Relaxed surfaces of InSe (Fm-3m)

Miller indices refer to the conventional cell with roughly a = 5.8 Å. A slab's termination, or an adsorbate's site, needn't be the most stable one. Unless it was free, the lattice is the bulk crystal's, which may come from another functional.

A (111) slab (10 In and 10 Se atoms), relaxed in r2SCAN+rVV10 with the first 10 atoms held:
20
Lattice="4.1217 0 0 0 7.139 0 0 0 31.1667" pbc="T T F"
Se 0 0 12.218
Se 2.061 3.569 12.218
In 2.061 1.19 13.901
In 0 4.759 13.901
Se 0 2.38 15.583
Se 2.061 5.949 15.583
In 0 0 17.266
In 2.061 3.569 17.266
Se 2.061 1.19 18.949
Se 0 4.759 18.949
In 0 7.095 7.19
Se 2.061 1.129 9.03
Se 0 4.805 9.081
In 0 2.399 10.531
In 2.061 5.925 10.503
In 0 2.36 20.636
In 2.061 5.973 20.663
Se 2.061 3.63 22.137
Se 0 7.093 22.086
In 0 4.803 23.977

A (111) slab (5 In and 5 Se atoms), relaxed in r2SCAN+rVV10 with the first 4 atoms held:
10
Lattice="4.1217 0 0 -2.0608 3.5695 0 0 0 29.484" pbc="T T F"
In 0 2.38 12.218
Se 0 0 13.901
In 2.061 1.19 15.583
Se 0 2.38 17.266
Se 0 2.38 7.509
In 0 0 8.745
Se 2.061 1.19 10.663
In 0 0 18.964
Se 2.061 1.19 20.683
In 0 2.38 22.472

A (331) slab (24 In and 24 Se atoms), relaxed in r2SCAN+rVV10:
48
Lattice="8.2434 0 0 2.0608 8.983 0 0 0 30.387" pbc="T T F"
In 8.207 0.109 7.241
Se 2.047 6.271 8.125
Se 6.19 6.269 8.13
In 2.005 3.335 8.235
In 6.314 3.461 8.173
Se 2.007 0.361 9.464
Se 6.223 0.366 9.469
In 4.143 6.613 9.789
In 8.217 6.65 9.806
Se 4.105 3.73 10.546
Se 8.262 3.725 10.597
In 4.114 0.944 11.162
In 8.239 0.923 11.192
Se 2.055 7.018 11.944
Se 6.185 7.027 11.94
In 2.076 4.213 12.477
In 6.172 4.221 12.473
Se 2.039 1.402 13.228
Se 6.2 1.404 13.224
In 4.119 7.54 13.871
In 8.243 7.542 13.87
Se 4.12 4.705 14.534
Se 8.247 4.715 14.538
In 4.123 1.884 15.185
In 8.242 1.899 15.202
Se 6.179 8.05 15.849
Se 2.063 8.06 15.853
In 2.064 5.226 16.516
In 6.182 5.223 16.517
Se 2.082 2.381 17.158
Se 6.165 2.379 17.163
In 8.254 8.545 17.914
In 4.107 8.552 17.91
Se 4.127 5.747 18.443
Se 8.241 5.738 18.447
In 8.251 2.838 19.225
In 4.126 2.86 19.195
Se 0.017 0.053 19.841
Se 4.103 0.057 19.79
In 6.209 6.115 20.581
In 2.04 6.153 20.598
Se 2.114 3.422 20.923
Se 6.142 3.416 20.918
In 6.051 0.321 22.214
In 2.117 0.447 22.152
Se 4.135 6.494 22.262
Se 8.236 6.496 22.257
In 4.158 3.673 23.146

A (211) slab (13 In and 13 Se atoms), relaxed in r2SCAN+rVV10 with the first 12 atoms held:
26
Lattice="4.1217 0 0 0 10.096 0 0 0 29.8077" pbc="T T F"
Se 0 1.683 11.929
In 0 6.731 11.929
In 2.061 3.365 13.119
Se 2.061 8.413 13.119
In 0 0 14.309
Se 0 5.048 14.309
Se 2.061 1.683 15.499
In 2.061 6.731 15.499
In 0 3.365 16.689
Se 0 8.413 16.689
In 2.061 0 17.878
Se 2.061 5.048 17.878
In 0 9.895 7.136
In 2.061 6.561 8.349
Se 2.061 1.451 8.426
In 0 3.504 9
Se 0 8.357 9.703
In 2.061 0.053 10.759
Se 2.061 5.18 10.934
Se 0 1.655 18.922
In 0 6.668 19.218
Se 2.061 8.382 20.139
In 2.061 3.466 20.454
In 0 0.168 21.24
Se 0 4.928 21.304
Se 2.061 1.537 22.339

A (311) slab (9 In and 9 Se atoms), relaxed in r2SCAN+rVV10 with the first 8 atoms held:
18
Lattice="4.1217 0 0 -2.0608 6.835 0 0 0 29.2787" pbc="T T F"
In 0 3.728 11.564
Se 2.061 5.592 12.442
In 2.061 0.621 13.321
Se 0 2.485 14.2
In 2.061 4.35 15.079
Se 0 6.214 15.957
In 0 1.243 16.836
Se 2.061 3.107 17.715
Se 0 1.519 7.288
In 2.061 3.003 8.204
Se 0 5.015 8.985
In 0 0.006 9.578
Se 2.061 1.878 10.745
In 0 4.975 18.612
Se 2.061 6.719 19.211
In 2.061 1.902 20.896
Se 0 3.998 21.109
In 2.061 5.961 22.062
